Relaxed point defects in SiC (R3m)

Each is one defect in a periodic cell, named by the atoms that it adds and removes. Nearby atoms may have rearranged, and its site needn't be the most stable one. Unless it was free, the lattice is the bulk crystal's, which may come from another functional.

One C vacancy (C59Si60, charge -4), loosely relaxed in r2SCAN:
119
Lattice="9.2347 5.3317 0 0 10.6633 0 0 3.5544 12.5918" pbc="T T T"
Si 6.16 5.332 0.001
Si 1.54 7.994 0.004
Si 3.082 10.663 -0.001
Si 4.62 13.326 -0.001
Si 7.704 13.325 0.005
C 1.543 2.666 1.893
C 0.003 5.332 1.891
C 3.082 5.33 1.883
C 6.159 5.328 1.897
C 1.541 7.997 1.893
C 4.617 7.994 1.894
C 7.699 7.998 1.893
C 0.002 10.665 1.884
C 3.081 10.66 1.894
C 6.158 10.66 1.882
C 4.624 13.326 1.896
C 7.702 13.328 1.896
Si 0.003 3.563 2.533
Si 3.082 3.559 2.529
Si 4.614 6.215 2.531
Si 7.701 6.22 2.53
Si 3.072 8.881 2.536
Si 6.158 8.888 2.527
Si 4.624 11.548 2.531
Si 1.538 11.552 2.529
Si 6.167 14.212 2.539
Si 1.533 6.223 2.556
Si 0.006 8.881 2.558
Si 7.705 11.551 2.556
C 0.002 3.558 4.413
C 3.083 3.553 4.408
C 1.541 6.219 4.4
C 4.619 6.217 4.409
C 7.695 6.22 4.408
C 0.009 8.895 4.398
C 3.075 8.884 4.415
C 6.154 8.88 4.406
C 7.692 11.538 4.398
C 1.543 11.556 4.407
C 4.618 11.551 4.408
C 6.168 14.21 4.419
Si 0.001 1.783 5.041
Si 4.624 4.44 5.044
Si 6.154 7.107 5.045
Si 4.614 9.77 5.043
Si 3.079 12.443 5.043
Si 1.538 4.474 5.053
Si 3.05 7.098 5.056
Si 1.517 9.763 5.053
Si 7.696 9.797 5.052
Si 6.192 12.426 5.062
Si 7.726 15.083 5.063
Si 9.229 12.442 5.366
C 1.548 4.433 6.928
C 3.089 7.109 6.929
C 6.153 7.105 6.925
C 7.673 9.749 6.924
C 1.548 9.808 6.926
C 4.613 9.772 6.926
C 0.001 12.447 6.924
C 3.082 12.444 6.924
C 6.142 12.428 6.933
C 4.621 15.104 6.927
C 7.698 15.127 6.935
Si 1.338 7.917 7.426
Si 9.207 10.877 7.422
Si 7.93 13.195 7.417
Si 3.063 5.343 7.536
Si 4.597 7.99 7.538
Si 7.695 8.007 7.54
Si 3.069 10.659 7.541
Si 6.165 10.669 7.535
Si 1.537 13.35 7.538
Si 4.636 13.319 7.541
Si 6.173 15.986 7.543
Si 9.232 15.987 7.536
C 0 5.32 9.443
C 3.075 5.334 9.443
C 1.549 8.005 9.444
C 4.622 7.999 9.445
C 7.696 7.991 9.446
C 0.002 10.662 9.443
C 3.084 10.666 9.446
C 6.161 10.663 9.442
C 1.541 13.323 9.445
C 4.615 13.331 9.446
C 7.689 13.334 9.443
C 6.153 15.997 9.447
Si 1.519 4.448 10.044
Si -0.001 7.109 10.014
Si 3.062 7.126 10.046
Si 1.546 9.753 10.049
Si 7.719 9.78 10.045
Si 6.179 12.456 10.043
Si 7.692 15.081 10.046
Si 6.159 7.108 10.058
Si 4.625 9.778 10.056
Si 0.002 12.433 10.058
Si 3.082 12.439 10.058
Si 4.615 15.108 10.054
C 1.547 4.442 11.957
C 0.004 7.108 11.952
C 3.083 7.103 11.956
C 6.16 7.108 11.959
C 1.539 9.778 11.958
C 4.619 9.772 11.954
C 7.694 9.773 11.958
C 0.004 12.443 11.956
C 3.081 12.439 11.958
C 6.158 12.433 11.955
C 4.621 15.104 11.954
C 7.702 15.11 11.957
Si 0.004 3.559 12.588
Si 1.54 6.221 12.586
Si 0.004 8.882 12.59
Si 3.079 8.881 12.584
Si 4.625 11.548 12.59
Si 7.704 11.552 12.585
Si 6.165 14.212 12.584

One C vacancy (C59Si60, charge +2), relaxed in r2SCAN:
119
Lattice="9.2347 5.3317 0 0 10.6633 0 0 3.5544 12.5918" pbc="T T T"
C 1.549 2.66 1.903
C 0.002 5.338 1.901
C 3.083 5.331 1.891
C 6.16 5.332 1.891
C 1.541 7.995 1.891
C 4.621 7.996 1.892
C 7.692 7.993 1.902
C 0.003 10.659 1.892
C 3.079 10.662 1.893
C 6.156 10.663 1.89
C 4.62 13.328 1.893
C 7.698 13.326 1.892
Si 0.002 3.553 2.351
Si 3.092 3.562 2.506
Si 1.553 6.225 2.504
Si 4.622 6.221 2.512
Si 7.699 6.206 2.505
Si 0.002 8.881 2.512
Si 3.079 8.884 2.509
Si 6.147 8.893 2.505
Si 1.54 11.538 2.506
Si 4.615 11.553 2.512
Si 7.685 11.557 2.504
Si 6.159 14.218 2.509
C 3.072 3.545 4.399
C 1.526 6.218 4.396
C 4.62 6.22 4.404
C 7.691 6.232 4.397
C 0.001 8.884 4.403
C 3.075 8.883 4.4
C 6.165 8.876 4.397
C 7.709 11.549 4.396
C 1.543 11.561 4.399
C 4.616 11.552 4.404
C 6.159 14.221 4.401
Si 4.63 4.452 5.042
Si 0 7.116 5.043
Si 3.092 7.112 5.042
Si 6.15 7.104 5.044
Si 1.538 9.758 5.042
Si 4.609 9.783 5.043
Si 3.085 12.437 5.046
Si 6.146 12.442 5.043
Si 7.699 15.092 5.043
Si 0 1.657 5.077
Si 1.644 4.504 5.078
Si 7.596 9.831 5.077
C 1.528 4.435 6.921
C 0.001 7.109 6.921
C 3.079 7.109 6.92
C 6.157 7.108 6.922
C 1.541 9.774 6.92
C 4.619 9.773 6.921
C 7.71 9.766 6.92
C 3.081 12.439 6.923
C 6.159 12.44 6.92
C 0.002 12.454 6.922
C 4.62 15.106 6.92
C 7.697 15.107 6.921
Si 0.001 5.343 7.562
Si 3.094 5.34 7.558
Si 1.541 7.997 7.557
Si 4.618 7.998 7.56
Si 7.686 7.991 7.564
Si 0.001 10.647 7.56
Si 3.078 10.663 7.559
Si 6.143 10.672 7.559
Si 1.551 13.323 7.564
Si 4.619 13.33 7.56
Si 7.696 13.33 7.558
Si 6.158 15.995 7.559
C 0.001 5.33 9.445
C 3.076 5.33 9.444
C 1.54 7.998 9.446
C 4.618 7.997 9.448
C 7.696 7.997 9.446
C 0.001 10.665 9.445
C 3.08 10.664 9.447
C 6.16 10.662 9.444
C 1.539 13.329 9.446
C 4.618 13.329 9.448
C 7.696 13.33 9.446
C 6.156 15.996 9.447
Si 1.541 4.441 10.069
Si 0.001 7.11 10.06
Si 3.08 7.109 10.067
Si 6.156 7.107 10.072
Si 1.543 9.774 10.068
Si 4.618 9.773 10.069
Si 7.697 9.773 10.069
Si 0.001 12.44 10.071
Si 3.081 12.439 10.071
Si 6.158 12.442 10.067
Si 4.62 15.105 10.07
Si 7.694 15.106 10.068
C 1.54 4.44 11.96
C 0.002 7.106 11.956
C 3.082 7.107 11.96
C 6.159 7.108 11.96
C 1.543 9.774 11.959
C 4.621 9.774 11.957
C 7.699 9.772 11.96
C 0.002 12.439 11.958
C 3.08 12.44 11.959
C 6.158 12.439 11.96
C 4.618 15.106 11.959
C 7.696 15.105 11.959
Si 1.546 6.216 12.566
Si 0.003 8.887 12.565
Si 3.085 8.886 12.584
Si 6.158 8.884 12.586
Si 4.618 11.549 12.585
Si 7.695 11.549 12.565
Si 1.543 11.552 12.585
Si 0.003 14.212 12.586
Si 3.083 14.215 12.586
Si 6.156 14.218 12.584
Si 4.623 16.881 12.586
Si 7.698 16.883 12.586

One C vacancy (C59Si60, charge -2), loosely relaxed in r2SCAN:
119
Lattice="9.2347 5.3317 0 0 10.6633 0 0 3.5544 12.5918" pbc="T T T"
Si 1.542 2.666 0.003
Si 0.004 5.334 0.007
Si 1.539 8.004 0.001
Si 4.613 7.995 0
Si 7.7 7.997 0.003
Si 4.629 13.327 0
Si 7.703 13.336 0.002
C 1.543 2.651 1.901
C 0.004 5.323 1.893
C 3.095 5.312 1.876
C 6.165 5.321 1.89
C 1.543 7.989 1.891
C 4.613 7.982 1.893
C 7.698 7.982 1.901
C 0.003 10.641 1.901
C 6.147 10.643 1.878
C 3.077 10.653 1.889
C 4.629 13.314 1.893
C 7.699 13.32 1.89
Si 0.002 3.547 2.529
Si 3.086 3.54 2.521
Si 1.556 6.205 2.504
Si 4.623 6.204 2.52
Si 7.702 6.202 2.53
Si 0.002 8.851 2.549
Si 3.076 8.875 2.524
Si 6.154 8.871 2.521
Si 1.538 11.533 2.53
Si 4.618 11.536 2.521
Si 7.686 11.538 2.505
Si 6.164 14.206 2.525
C 1.588 6.184 4.346
C 7.652 11.518 4.348
C 0.001 3.544 4.41
C 3.087 3.529 4.401
C 4.632 6.198 4.404
C 7.706 6.185 4.417
C 0.001 8.812 4.445
C 3.077 8.866 4.407
C 6.151 8.861 4.402
C 1.532 11.515 4.418
C 4.607 11.53 4.405
C 6.161 14.198 4.408
Si 0.001 1.765 5.043
Si 1.551 4.442 5.04
Si 4.622 4.423 5.039
Si 3.088 7.086 5.035
Si 6.169 7.09 5.041
Si 4.614 9.755 5.039
Si 7.686 9.775 5.042
Si 3.067 12.421 5.042
Si 6.151 12.418 5.037
Si 0.003 6.946 5.075
Si 1.525 9.721 5.06
Si 7.71 15.056 5.061
C 1.528 4.517 6.901
C 3.16 7.105 6.914
C 6.206 7.115 6.926
C 1.514 9.697 6.941
C 4.609 9.771 6.924
C 7.709 9.857 6.901
C 0.001 12.439 6.925
C 3.031 12.443 6.925
C 6.081 12.437 6.919
C 7.714 15.047 6.941
C 4.629 15.102 6.924
Si 0.025 5.911 7.339
Si 3.081 5.34 7.531
Si 4.649 7.997 7.544
Si 7.731 8.07 7.536
Si 6.156 10.674 7.532
Si 4.589 13.325 7.546
Si 1.506 13.4 7.532
Si 1.548 7.834 7.617
Si 3.051 10.636 7.554
Si 7.688 13.196 7.61
Si 6.183 15.976 7.554
Si 9.233 15.966 7.559
C 0 5.412 9.406
C 3.083 5.351 9.436
C 4.629 8.011 9.446
C 7.706 8.029 9.438
C 3.077 10.681 9.45
C 6.152 10.683 9.438
C 4.606 13.343 9.447
C 1.529 13.36 9.436
C 6.158 16.013 9.45
C 1.572 8.026 9.517
C 0 10.671 9.458
C 7.663 13.358 9.519
Si 1.509 4.496 10.025
Si 7.727 9.827 10.025
Si 0 7.135 10.083
Si 3.091 7.122 10.079
Si 6.171 7.131 10.057
Si 1.549 9.787 10.082
Si 4.624 9.789 10.058
Si 0.001 12.46 10.056
Si 3.066 12.463 10.057
Si 6.146 12.454 10.079
Si 4.613 15.121 10.058
Si 7.687 15.118 10.083
C 1.537 4.453 11.947
C 7.702 9.785 11.947
C 0.002 7.12 11.983
C 3.091 7.103 11.969
C 6.165 7.115 11.954
C 1.544 9.785 11.974
C 4.621 9.777 11.952
C 0.003 12.447 11.953
C 3.075 12.446 11.954
C 6.149 12.434 11.97
C 4.619 15.109 11.953
C 7.697 15.116 11.974
Si 0.003 3.558 12.587
Si 3.089 8.881 12.585
Si 6.168 8.892 12.582
Si 3.074 14.224 12.581
Si 6.154 14.213 12.586

One C vacancy (C59Si60, charge -3, atomic moments summing to 0.4 μB), loosely relaxed in r2SCAN:
119
Lattice="9.2347 5.3317 0 0 10.6633 0 0 3.5544 12.5918" pbc="T T T"
Si 3.076 5.331 0.001
Si 6.163 5.332 -0.001
Si 1.538 7.99 0.009
Si 0.004 10.66 0.001
Si 6.167 10.661 -0.001
Si 7.703 13.321 0.008
C 1.542 2.667 1.887
C 0.002 5.334 1.897
C 3.076 5.334 1.897
C 6.162 5.33 1.893
C 1.538 7.992 1.902
C 4.619 7.996 1.891
C 7.7 7.999 1.887
C 0.002 10.658 1.894
C 3.078 10.66 1.892
C 6.161 10.664 1.894
C 4.621 13.328 1.893
C 7.702 13.324 1.903
Si 0.003 3.562 2.529
Si 3.08 3.558 2.526
Si 4.618 6.217 2.528
Si 7.702 6.221 2.526
Si 3.073 8.88 2.533
Si 6.158 8.887 2.525
Si 4.62 11.549 2.527
Si 1.538 11.553 2.525
Si 6.166 14.214 2.534
Si 1.525 6.226 2.58
Si 0.003 8.872 2.576
Si 7.709 11.554 2.575
C 0.001 3.559 4.412
C 3.085 3.551 4.406
C 1.532 6.223 4.446
C 4.623 6.217 4.406
C 7.695 6.226 4.404
C 0.005 8.888 4.438
C 3.074 8.883 4.413
C 6.151 8.879 4.404
C 4.613 11.548 4.405
C 7.695 11.544 4.437
C 1.543 11.561 4.403
C 6.166 14.212 4.416
Si 0.002 1.784 5.036
Si 4.624 4.44 5.038
Si 1.543 4.463 5.05
Si 6.156 7.108 5.039
Si 1.521 9.772 5.048
Si 4.612 9.769 5.037
Si 7.689 9.79 5.048
Si 3.079 12.442 5.039
Si 3.061 7.096 5.051
Si 6.175 12.425 5.052
Si 7.718 15.098 5.052
Si 9.221 12.445 5.492
C 1.565 4.407 6.926
C 3.122 7.105 6.926
C 6.157 7.105 6.923
C 7.663 9.73 6.925
C 1.561 9.827 6.925
C 4.616 9.772 6.923
C 0.003 12.445 6.922
C 3.083 12.442 6.922
C 6.115 12.43 6.929
C 4.622 15.105 6.925
C 7.685 15.15 6.928
Si 1.451 7.962 7.404
Si 9.224 10.757 7.402
Si 7.799 13.272 7.39
Si 3.073 5.336 7.537
Si 4.618 7.994 7.543
Si 7.693 7.992 7.544
Si 0.001 10.662 7.537
Si 3.082 10.669 7.544
Si 6.16 10.664 7.537
Si 1.543 13.331 7.542
Si 4.618 13.325 7.545
Si 6.161 15.999 7.545
C 0.001 5.33 9.408
C 3.079 5.332 9.44
C 1.543 8.001 9.409
C 4.625 8.002 9.446
C 7.697 7.989 9.446
C 0.002 10.663 9.439
C 3.085 10.667 9.446
C 6.159 10.662 9.441
C 1.539 13.321 9.445
C 4.615 13.332 9.447
C 7.699 13.329 9.403
C 6.153 15.997 9.446
Si 1.526 4.447 10.039
Si 0.003 7.11 10.003
Si 3.068 7.121 10.04
Si 1.544 9.759 10.044
Si 7.714 9.779 10.04
Si 6.175 12.451 10.038
Si 7.696 15.087 10.04
Si 6.159 7.107 10.065
Si 4.624 9.778 10.063
Si 0.002 12.432 10.064
Si 3.08 12.44 10.065
Si 4.616 15.108 10.061
C 1.541 4.442 11.95
C 0.005 7.109 11.935
C 3.08 7.11 11.95
C 6.163 12.438 11.948
C 6.16 7.107 11.961
C 1.54 9.773 11.952
C 4.62 9.774 11.958
C 7.701 9.774 11.95
C 0.002 12.437 11.959
C 3.079 12.438 11.96
C 4.622 15.105 11.958
C 7.701 15.103 11.95
Si 1.539 6.221 12.58
Si 4.618 6.22 12.59
Si 0.004 8.882 12.59
Si 4.625 11.552 12.589
Si 7.707 11.553 12.58
Si 3.08 14.217 12.589

One Si vacancy (C60Si59, charge -4), relaxed in r2SCAN:
119
Lattice="9.2347 5.3317 0 0 10.6633 0 0 3.5544 12.5918" pbc="T T T"
Si 0 0.004 0.005
Si 4.606 2.671 0.022
Si 3.075 5.329 0.009
Si 6.169 5.336 0.02
Si 1.541 7.983 0.021
Si 4.631 8.003 0.022
Si 3.068 10.669 0.021
Si 6.163 10.658 0.01
Si 7.696 13.314 0.021
Si 1.539 2.665 0.057
Si 0.002 5.328 0.06
Si 7.699 7.996 0.058
C 1.705 2.569 1.817
C 0.002 5.518 1.82
C 7.535 7.901 1.818
C 3.079 5.333 1.893
C 6.146 5.304 1.906
C 1.556 8.019 1.906
C 4.593 7.999 1.906
C 3.089 10.636 1.906
C -0.001 10.66 1.891
C 6.158 10.662 1.894
C 4.644 13.332 1.906
C 7.681 13.349 1.907
Si 3.034 3.529 2.491
Si 1.496 6.196 2.492
Si 4.615 6.219 2.504
Si 7.694 6.269 2.49
Si 0 8.888 2.505
Si 3.079 8.884 2.518
Si 6.202 8.858 2.491
Si 7.741 11.526 2.492
Si 1.54 11.601 2.49
Si 4.618 11.551 2.504
Si 6.157 14.217 2.518
C 3.075 3.556 4.402
C 1.539 6.218 4.404
C 4.615 6.22 4.406
C 7.696 6.219 4.402
C 3.076 8.885 4.417
C 6.156 8.887 4.403
C 1.536 11.55 4.402
C 4.616 11.551 4.406
C 7.693 11.55 4.404
C 6.155 14.218 4.417
C 9.233 14.218 4.407
C 9.233 8.886 4.555
Si 1.488 4.415 5
Si 4.604 4.439 5.018
Si 3.067 7.101 5.02
Si 6.165 7.114 5.01
Si 9.233 7.165 4.998
Si 7.742 9.746 5.001
Si 1.536 9.786 5.02
Si 4.627 9.77 5.018
Si 3.065 12.447 5.009
Si 6.164 12.433 5.019
Si 9.233 12.429 5.012
Si 7.695 15.119 5.02
C 1.557 4.454 6.939
C 3.08 7.109 6.921
C 6.157 7.11 6.914
C 1.537 9.773 6.921
C 4.616 9.778 6.92
C 7.675 9.786 6.938
C 3.076 12.441 6.913
C 6.152 12.441 6.921
C 9.233 12.441 6.915
C 4.616 15.11 6.919
C 7.696 15.105 6.921
C 9.233 17.749 6.937
Si 1.537 7.996 7.548
Si 4.62 8 7.546
Si 7.702 8.001 7.542
Si 3.076 10.666 7.545
Si 9.232 10.656 7.545
Si 1.529 13.333 7.542
Si 4.611 13.333 7.545
Si 7.694 13.328 7.548
Si 6.155 15.998 7.545
Si 3.075 5.332 7.558
Si 6.155 10.665 7.559
Si 9.233 15.996 7.559
C 1.537 7.996 9.439
C 4.62 8.003 9.441
C 7.694 7.994 9.443
C 3.078 10.665 9.441
C 9.233 10.666 9.441
C 1.537 13.325 9.443
C 4.611 13.334 9.441
C 7.693 13.328 9.439
C 6.153 15.997 9.441
C 3.08 5.337 9.454
C 6.151 10.669 9.454
C 9.233 15.985 9.454
Si 1.533 4.441 10.078
Si 3.078 7.115 10.081
Si 6.158 7.11 10.08
Si 1.542 9.769 10.082
Si 4.619 9.779 10.083
Si 7.699 9.773 10.078
Si 3.075 12.441 10.079
Si 6.154 12.447 10.082
Si 9.233 12.438 10.098
Si 4.614 15.11 10.083
Si 7.691 15.101 10.082
Si 9.233 17.766 10.08
C 1.532 4.435 11.943
C 3.08 7.12 11.944
C 1.55 9.771 11.945
C 7.702 9.766 11.943
C 6.154 12.45 11.945
C 7.685 15.102 11.945
C 0 7.109 11.954
C 6.156 7.107 11.96
C 4.623 9.777 11.965
C 0 12.431 11.964
C 3.079 12.439 11.96
C 4.612 15.109 11.965

One Si vacancy (C60Si59, charge -3, atomic moments summing to 0.5 μB), relaxed in r2SCAN:
119
Lattice="9.2347 5.3317 0 0 10.6633 0 0 3.5544 12.5918" pbc="T T T"
Si 0.001 0.004 0.002
Si 4.607 2.671 0.02
Si 3.08 5.326 0.007
Si 6.17 5.335 0.015
Si 1.541 7.987 0.009
Si 4.627 8.001 0.018
Si 7.69 7.995 0.046
Si 9.234 10.643 0.002
Si 3.065 10.667 0.017
Si 6.155 10.658 0.006
Si 7.695 13.32 0.01
Si 1.55 2.659 0.054
C 1.7 2.579 1.817
C 7.541 7.919 1.817
C 9.231 10.851 1.821
C 3.086 5.324 1.894
C 6.159 5.306 1.901
C 1.541 7.995 1.899
C 4.593 7.995 1.904
C 3.077 10.631 1.904
C 0 10.659 1.889
C 6.148 10.657 1.894
C 4.647 13.33 1.906
C 7.694 13.33 1.901
Si 3.042 3.521 2.498
Si 1.544 6.194 2.525
Si 4.624 6.216 2.509
Si 7.703 6.27 2.495
Si 3.076 8.876 2.52
Si 6.191 8.859 2.499
Si 4.608 11.549 2.508
Si 7.689 11.53 2.524
Si 1.536 11.604 2.493
Si 6.161 14.212 2.52
Si 9.234 14.222 2.509
C 3.078 3.554 4.405
C 1.543 6.217 4.412
C 4.618 6.219 4.406
C 7.699 6.225 4.4
C -0.001 8.887 4.405
C 3.075 8.884 4.414
C 6.156 8.886 4.405
C 1.536 11.555 4.401
C 4.615 11.551 4.406
C 7.69 11.551 4.412
C 6.159 14.219 4.414
C 0 3.569 4.545
Si 0 1.841 4.996
Si 1.493 4.413 5.01
Si 4.606 4.44 5.021
Si 3.075 7.104 5.027
Si 6.166 7.115 5.015
Si 7.74 9.747 5.01
Si 1.535 9.79 5.02
Si 4.626 9.771 5.021
Si 3.065 12.447 5.015
Si 6.157 12.437 5.027
Si 9.233 12.434 5.018
Si 7.697 15.123 5.02
C 1.559 4.455 6.94
C 3.082 7.11 6.923
C 6.158 7.11 6.917
C 1.536 9.774 6.92
C 4.615 9.778 6.919
C 7.674 9.787 6.939
C 3.076 12.442 6.916
C 6.151 12.442 6.923
C 9.234 12.44 6.915
C 4.618 15.11 6.92
C 7.696 15.106 6.92
C 9.233 17.755 6.932
Si 1.537 7.997 7.546
Si 4.621 8.002 7.547
Si 7.702 8.003 7.544
Si 3.075 10.667 7.545
Si 9.233 10.655 7.544
Si 1.529 13.335 7.543
Si 4.61 13.334 7.548
Si 7.694 13.329 7.546
Si 6.155 15.999 7.546
Si 3.076 5.333 7.56
Si 6.154 10.665 7.56
Si 9.233 16 7.554
C 1.537 7.996 9.439
C 4.621 8.003 9.442
C 7.694 7.995 9.444
C 3.077 10.665 9.443
C 9.232 10.665 9.441
C 1.537 13.326 9.443
C 4.61 13.335 9.443
C 7.693 13.328 9.439
C 6.153 15.997 9.444
C 3.082 5.338 9.455
C 6.148 10.67 9.454
C 9.232 15.987 9.452
Si 1.535 4.442 10.075
Si -0.001 7.104 10.086
Si 3.081 7.115 10.079
Si 6.158 7.111 10.078
Si 1.541 9.77 10.074
Si 4.619 9.778 10.082
Si 7.697 9.774 10.076
Si -0.001 12.437 10.075
Si 3.075 12.442 10.077
Si 6.152 12.446 10.079
Si 4.613 15.11 10.083
Si 7.691 15.102 10.074
C 1.532 4.435 11.943
C 3.082 7.121 11.945
C 1.546 9.77 11.948
C 7.701 9.768 11.943
C 6.151 12.451 11.945
C 7.686 15.102 11.949
C 0 7.1 11.956
C 6.156 7.106 11.961
C 4.623 9.777 11.966
C -0.001 12.431 11.962
C 3.077 12.438 11.961
C 4.61 15.109 11.967

One interstitial C atom (C61Si60, charge +2), loosely relaxed in r2SCAN:
121
Lattice="9.2347 5.3317 0 0 10.6633 0 0 3.5544 12.5918" pbc="T T T"
Si 3.073 5.323 0.001
Si 6.146 5.322 0.007
Si 1.534 7.997 0.001
Si 4.605 7.988 0.007
Si 3.071 10.654 0.004
Si 6.143 10.658 0.006
Si 4.617 13.318 0.001
Si 7.687 13.324 0.007
Si 9.226 15.984 0.002
C 1.584 2.633 1.848
C 9.231 10.713 1.849
C 3.072 5.324 1.9
C 6.152 5.328 1.904
C 1.538 8.003 1.895
C 4.613 7.99 1.904
C 7.697 7.996 1.906
C 3.068 10.66 1.904
C 6.145 10.657 1.904
C 4.624 13.32 1.895
C 7.691 13.318 1.906
C 9.227 15.985 1.901
Si 0.045 3.579 2.191
Si 3.103 3.549 2.503
Si 1.55 6.24 2.503
Si 4.613 6.215 2.524
Si 7.693 6.202 2.521
Si 3.072 8.886 2.519
Si 6.139 8.89 2.52
Si 1.524 11.533 2.518
Si 4.604 11.548 2.523
Si 7.673 11.546 2.518
Si 6.155 14.21 2.519
Si 9.227 14.206 2.523
C 0.446 3.808 4.022
C 3.136 3.535 4.403
C 4.601 6.21 4.417
C 7.638 6.155 4.416
C 1.553 6.275 4.404
C 3.052 8.893 4.41
C 6.071 8.868 4.415
C 1.509 11.549 4.423
C 4.591 11.545 4.416
C 7.677 11.527 4.424
C 6.151 14.191 4.41
C 9.217 14.197 4.416
C 8.776 8.623 4.763
Si 4.653 4.437 5.051
Si 1.783 4.581 5.08
Si 3.091 7.142 5.051
Si 6.119 7.088 5.059
Si 1.517 9.746 5.052
Si 4.551 9.784 5.054
Si 3.064 12.433 5.059
Si 6.12 12.437 5.052
Si 9.22 12.431 5.059
Si 7.67 15.046 5.055
Si 9.167 6.838 5.172
Si 7.425 9.852 5.171
C 1.525 4.434 6.912
C 3.067 7.105 6.932
C 6.141 7.1 6.937
C 1.52 9.762 6.936
C 4.592 9.77 6.937
C 3.062 12.432 6.934
C 6.135 12.43 6.937
C 9.218 12.43 6.935
C 4.607 15.099 6.931
C 7.679 15.087 6.94
C 7.649 9.776 6.995
C 9.213 17.733 6.996
Si 3.08 5.334 7.577
Si 1.525 7.986 7.569
Si 4.602 7.995 7.574
Si 7.662 7.979 7.599
Si 3.055 10.656 7.574
Si 6.103 10.674 7.611
Si 9.217 10.666 7.567
Si 1.533 13.312 7.568
Si 4.6 13.325 7.571
Si 7.674 13.314 7.575
Si 9.217 15.947 7.609
Si 6.142 15.985 7.574
C 3.064 5.324 9.456
C 1.526 7.989 9.458
C 4.607 7.993 9.459
C 7.679 7.988 9.473
C 3.063 10.658 9.459
C 6.133 10.66 9.482
C 9.222 10.652 9.454
C 1.523 13.321 9.45
C 4.602 13.323 9.458
C 7.679 13.318 9.463
C 6.14 15.989 9.459
C 9.218 15.978 9.479
Si 1.526 4.429 10.072
Si 3.071 7.104 10.071
Si 6.141 7.1 10.088
Si 1.532 9.766 10.079
Si 4.598 9.766 10.091
Si 7.68 9.767 10.084
Si 3.065 12.434 10.081
Si 6.138 12.437 10.088
Si 9.222 12.432 10.073
Si 4.604 15.097 10.081
Si 7.673 15.097 10.081
Si 9.222 17.762 10.085
C 1.53 4.423 11.954
C 3.082 7.104 11.956
C 6.149 7.102 11.972
C 1.539 9.774 11.961
C 4.607 9.766 11.975
C 7.686 9.766 11.97
C 3.071 12.435 11.968
C 6.142 12.436 11.974
C 9.23 12.435 11.976
C 4.606 15.098 11.968
C 7.674 15.104 11.962
C 9.226 17.765 11.97
Si 1.561 6.195 12.542
Si 9.225 14.244 12.545
Si 7.672 11.537 12.577

One interstitial C atom (C61Si60, charge +4), loosely relaxed in r2SCAN:
121
Lattice="9.2347 5.3317 0 0 10.6633 0 0 3.5544 12.5918" pbc="T T T"
Si 1.467 2.648 0.039
Si 3.036 5.342 0.041
Si 9.215 5.328 0.014
Si 1.52 7.991 0.01
Si 4.583 8.044 0.04
Si 7.672 8.014 0.013
Si 3.04 10.651 0.011
Si 6.136 10.657 0.015
Si 9.216 10.662 0.012
Si 7.737 13.291 0.015
Si 6.135 5.504 0.089
Si 4.442 13.237 0.089
C 1.512 2.655 1.911
C 3.061 5.327 1.919
C 6.137 5.333 1.926
C 1.52 7.992 1.894
C 4.599 8.001 1.919
C 7.679 7.99 1.902
C 3.064 10.658 1.896
C 6.143 10.655 1.903
C 9.216 10.661 1.896
C 4.592 13.321 1.923
C 7.669 13.33 1.875
C 9.219 15.988 1.9
Si 3.038 3.551 2.54
Si 1.516 6.219 2.526
Si 4.588 6.228 2.539
Si 7.698 6.224 2.531
Si 3.055 8.884 2.524
Si 6.144 8.878 2.527
Si 9.217 8.885 2.528
Si 1.527 11.542 2.526
Si 4.603 11.524 2.535
Si 7.679 11.546 2.519
Si 6.14 14.207 2.529
Si 9.224 14.214 2.516
C 3.063 3.534 4.412
C 1.53 6.206 4.416
C 4.615 6.208 4.439
C 7.698 6.204 4.429
C 3.069 8.875 4.415
C 6.155 8.872 4.435
C 9.228 8.879 4.409
C 1.54 11.532 4.402
C 4.614 11.539 4.418
C 7.691 11.553 4.398
C 6.148 14.203 4.402
C 9.233 14.201 4.395
Si 0.021 1.767 5.011
Si 1.531 4.429 5.035
Si 4.599 4.409 5.014
Si 3.058 7.099 5.008
Si 6.166 7.091 4.985
Si 1.528 9.763 5.029
Si 4.605 9.768 5.008
Si 7.703 9.786 5.013
Si 3.07 12.421 5.034
Si 6.155 12.427 5.032
Si 9.23 12.432 5.03
Si 7.702 15.073 5.009
C 1.544 4.426 6.927
C 0.016 7.096 6.922
C 3.074 7.085 6.947
C 1.542 9.756 6.923
C 4.624 9.766 6.946
C 7.709 9.801 6.895
C 0.04 12.416 6.888
C 3.086 12.409 6.924
C 6.161 12.422 6.924
C 4.591 15.059 6.895
C 7.723 15.062 6.886
C 6.189 7.075 7.081
Si 4.587 7.999 7.295
Si 7.848 8.071 7.468
Si 0.008 10.644 7.537
Si 1.567 13.312 7.548
Si 7.71 13.292 7.547
Si 6.158 15.806 7.469
Si 0.02 5.335 7.552
Si 3.075 5.295 7.555
Si 1.525 7.997 7.56
Si 3.059 10.651 7.559
Si 6.174 10.663 7.555
Si 4.614 13.287 7.551
Si 6.329 6.995 9.119
C 3.075 5.315 9.45
C 7.784 8.021 9.355
C 6.155 10.652 9.45
C 1.549 13.309 9.443
C 4.614 13.315 9.449
C 7.704 13.308 9.443
C 6.167 15.887 9.355
C 9.233 15.98 9.436
C 1.546 7.989 9.455
C 3.076 10.637 9.454
C 9.232 10.65 9.45
C 4.72 7.924 9.83
Si 1.52 4.415 10.082
Si 1.53 9.764 10.085
Si 7.696 9.775 10.069
Si 0.025 12.416 10.058
Si 3.078 12.439 10.082
Si 6.157 12.448 10.081
Si 9.22 12.418 10.083
Si 4.605 15.083 10.068
Si 7.715 15.074 10.058
Si 2.954 7.018 10.155
Si 4.62 9.904 10.154
C 5.46 7.498 10.895
C 7.656 15.113 11.942
C 9.197 17.778 11.941
C 1.51 4.438 11.966
C 3.004 7.095 12.011
C 6.067 7.144 12.004
C 1.515 9.772 11.965
C 4.58 9.822 12.011
C 7.677 9.771 11.959
C 3.046 12.445 11.963
C 6.132 12.443 11.967
C 9.199 12.443 11.964
C 4.599 15.1 11.957
